Relaxed structures from a DFT study of CH3O adsorbed on Al-terminated Al3Ta(110)

They can include metastable forms and reference structures, such as a clean host or a free molecule. Learned potentials proposed many of the starting structures, and made any amorphous part.

A slab (Al66CH3OTa18), relaxed in rev-vdW-DF2 with the first 48 atoms held:
89
Lattice="10.8783 0 0 -2.7196 12.8247 0 0 0 25" pbc="T T F"
Al 1.36 2.138 6
Al 4.079 2.138 6
Al 6.799 2.138 6
Al 9.518 2.138 6
Al -1.36 6.412 6
Al 1.36 6.412 6
Al 4.079 6.412 6
Al 6.799 6.412 6
Al -1.36 10.687 6
Al 1.36 10.687 6
Al 4.079 10.687 6
Al 6.799 10.687 6
Al 0 0 7.36
Ta 2.72 0 7.36
Al 5.439 0 7.36
Ta 8.159 0 7.36
Ta 0 4.275 7.36
Al 2.72 4.275 7.36
Ta 5.439 4.275 7.36
Al 8.159 4.275 7.36
Al 0 8.55 7.36
Ta 2.72 8.55 7.36
Al 5.439 8.55 7.36
Ta 8.159 8.55 7.36
Al 1.36 2.138 8.72
Al 4.079 2.138 8.72
Al 6.799 2.138 8.72
Al 9.518 2.138 8.72
Al -1.36 6.412 8.72
Al 1.36 6.412 8.72
Al 4.079 6.412 8.72
Al 6.799 6.412 8.72
Al -1.36 10.687 8.72
Al 1.36 10.687 8.72
Al 4.079 10.687 8.72
Al 6.799 10.687 8.72
Ta 0 0 10.079
Al 2.72 0 10.079
Ta 5.439 0 10.079
Al 8.159 0 10.079
Al 0 4.275 10.079
Ta 2.72 4.275 10.079
Al 5.439 4.275 10.079
Ta 8.159 4.275 10.079
Ta 0 8.55 10.079
Al 2.72 8.55 10.079
Ta 5.439 8.55 10.079
Al 8.159 8.55 10.079
Al 1.366 2.143 11.433
Al 4.073 2.144 11.434
Al 6.793 2.138 11.42
Al 9.524 2.138 11.421
Al 1.357 6.413 11.409
Al 4.084 6.413 11.41
Al 6.801 6.412 11.414
Al 9.517 6.413 11.411
Al -1.363 10.691 11.411
Al 1.363 10.69 11.412
Al 4.08 10.685 11.412
Al 6.798 10.686 11.41
Ta 2.721 0.004 12.749
Ta -0.001 4.271 12.789
Ta 5.441 4.271 12.788
Ta 2.722 8.536 12.8
Ta 8.157 8.55 12.789
Ta 5.437 12.816 12.793
Al 2.719 4.289 12.903
Al 0.006 0.009 13.013
Al 5.433 0.006 13.015
Al 8.159 4.268 13.005
Al 5.442 8.547 12.997
Al -0.003 8.556 13.003
Al 6.804 6.407 14.049
Al 9.517 6.407 14.046
Al -1.347 10.703 14.048
Al 4.071 10.683 14.049
Al 6.806 10.688 14.047
Al 1.362 2.13 14.144
Al 4.078 2.132 14.142
Al 6.805 2.147 14.066
Al 9.511 2.147 14.067
Al 1.348 6.405 14.051
Al 4.089 6.404 14.055
Al 1.348 10.698 14.051
O 2.721 2.401 15.457
H 1.899 4.101 16.363
C 2.719 3.382 16.52
H 3.676 3.925 16.524
H 2.58 2.865 17.48

A slab (Al66CH3OTa18), relaxed in rev-vdW-DF2 with the first 48 atoms held:
89
Lattice="10.8783 0 0 -2.7196 12.8247 0 0 0 25" pbc="T T F"
Al 1.36 2.138 6
Al 4.079 2.138 6
Al 6.799 2.138 6
Al 9.518 2.138 6
Al -1.36 6.412 6
Al 1.36 6.412 6
Al 4.079 6.412 6
Al 6.799 6.412 6
Al -1.36 10.687 6
Al 1.36 10.687 6
Al 4.079 10.687 6
Al 6.799 10.687 6
Al 0 0 7.36
Ta 2.72 0 7.36
Al 5.439 0 7.36
Ta 8.159 0 7.36
Ta 0 4.275 7.36
Al 2.72 4.275 7.36
Ta 5.439 4.275 7.36
Al 8.159 4.275 7.36
Al 0 8.55 7.36
Ta 2.72 8.55 7.36
Al 5.439 8.55 7.36
Ta 8.159 8.55 7.36
Al 1.36 2.138 8.72
Al 4.079 2.138 8.72
Al 6.799 2.138 8.72
Al 9.518 2.138 8.72
Al -1.36 6.412 8.72
Al 1.36 6.412 8.72
Al 4.079 6.412 8.72
Al 6.799 6.412 8.72
Al -1.36 10.687 8.72
Al 1.36 10.687 8.72
Al 4.079 10.687 8.72
Al 6.799 10.687 8.72
Ta 0 0 10.079
Al 2.72 0 10.079
Ta 5.439 0 10.079
Al 8.159 0 10.079
Al 0 4.275 10.079
Ta 2.72 4.275 10.079
Al 5.439 4.275 10.079
Ta 8.159 4.275 10.079
Ta 0 8.55 10.079
Al 2.72 8.55 10.079
Ta 5.439 8.55 10.079
Al 8.159 8.55 10.079
Al 1.359 2.136 11.41
Al 4.076 2.141 11.411
Al 6.802 2.14 11.412
Al 9.519 2.135 11.412
Al 1.365 6.412 11.421
Al 4.085 6.418 11.433
Al 6.793 6.419 11.434
Al 9.513 6.413 11.42
Al -1.358 10.686 11.414
Al 1.358 10.688 11.411
Al 4.076 10.688 11.41
Al 6.803 10.688 11.409
Ta 5.44 4.279 12.75
Ta 2.718 0.001 12.789
Ta -0.002 4.266 12.793
Ta 2.718 8.546 12.788
Ta 8.16 8.546 12.788
Ta 5.442 12.811 12.8
Al 5.439 8.565 12.903
Al 5.437 0.005 13.003
Al 2.725 4.285 13.014
Al 8.153 4.281 13.016
Al 0 8.543 13.005
Al -2.716 12.823 12.996
Al 1.367 2.139 14.047
Al 9.51 2.134 14.049
Al 4.092 2.153 14.048
Al -1.355 10.682 14.049
Al 1.359 10.682 14.046
Al 6.787 2.149 14.051
Al -1.353 6.423 14.066
Al 1.352 6.423 14.067
Al 4.082 6.407 14.143
Al 6.798 6.407 14.143
Al 4.068 10.68 14.052
Al 6.809 10.68 14.054
O 5.44 6.678 15.457
H 6.317 8.32 16.415
C 5.441 7.66 16.519
H 4.525 8.268 16.464
H 5.484 7.137 17.485

A slab (Al66CH3OTa18), relaxed in rev-vdW-DF2 with the first 48 atoms held:
89
Lattice="10.8783 0 0 -2.7196 12.8247 0 0 0 25" pbc="T T F"
Al 1.36 2.138 6
Al 4.079 2.138 6
Al 6.799 2.138 6
Al 9.518 2.138 6
Al -1.36 6.412 6
Al 1.36 6.412 6
Al 4.079 6.412 6
Al 6.799 6.412 6
Al -1.36 10.687 6
Al 1.36 10.687 6
Al 4.079 10.687 6
Al 6.799 10.687 6
Al 0 0 7.36
Ta 2.72 0 7.36
Al 5.439 0 7.36
Ta 8.159 0 7.36
Ta 0 4.275 7.36
Al 2.72 4.275 7.36
Ta 5.439 4.275 7.36
Al 8.159 4.275 7.36
Al 0 8.55 7.36
Ta 2.72 8.55 7.36
Al 5.439 8.55 7.36
Ta 8.159 8.55 7.36
Al 1.36 2.138 8.72
Al 4.079 2.138 8.72
Al 6.799 2.138 8.72
Al 9.518 2.138 8.72
Al -1.36 6.412 8.72
Al 1.36 6.412 8.72
Al 4.079 6.412 8.72
Al 6.799 6.412 8.72
Al -1.36 10.687 8.72
Al 1.36 10.687 8.72
Al 4.079 10.687 8.72
Al 6.799 10.687 8.72
Ta 0 0 10.079
Al 2.72 0 10.079
Ta 5.439 0 10.079
Al 8.159 0 10.079
Al 0 4.275 10.079
Ta 2.72 4.275 10.079
Al 5.439 4.275 10.079
Ta 8.159 4.275 10.079
Ta 0 8.55 10.079
Al 2.72 8.55 10.079
Ta 5.439 8.55 10.079
Al 8.159 8.55 10.079
Al 1.363 2.14 11.412
Al 4.082 2.138 11.412
Al 6.797 2.139 11.41
Al 9.516 2.14 11.412
Al -1.358 6.415 11.411
Al 1.36 6.411 11.412
Al 4.079 6.412 11.41
Al 6.797 6.416 11.41
Al -1.367 10.69 11.432
Al 1.354 10.688 11.421
Al 4.085 10.688 11.422
Al 6.806 10.688 11.431
Ta 8.16 8.54 12.738
Ta 2.721 0.001 12.784
Ta 8.157 0.001 12.784
Ta 0.004 4.265 12.798
Ta 5.437 4.275 12.789
Ta 2.718 8.544 12.795
Al -0.001 0.009 12.92
Al 2.721 4.272 13
Al 8.157 4.276 13.005
Al -0.012 8.566 13.025
Al 5.451 8.568 13.025
Al 2.72 12.822 13.002
Al 4.082 2.134 14.047
Al 6.8 2.133 14.046
Al 1.353 6.412 14.046
Al 4.088 6.416 14.045
Al 6.81 6.426 14.044
Al 9.507 6.423 14.046
Al 1.364 2.129 14.057
Al 9.512 2.128 14.055
Al -1.359 10.712 14.139
Al 1.364 10.703 14.066
Al 4.075 10.703 14.067
Al 6.799 10.712 14.14
O 8.16 10.908 15.474
H 8.148 9.123 16.583
C 8.161 10.215 16.739
H -1.814 10.495 17.3
H 7.273 10.516 17.313
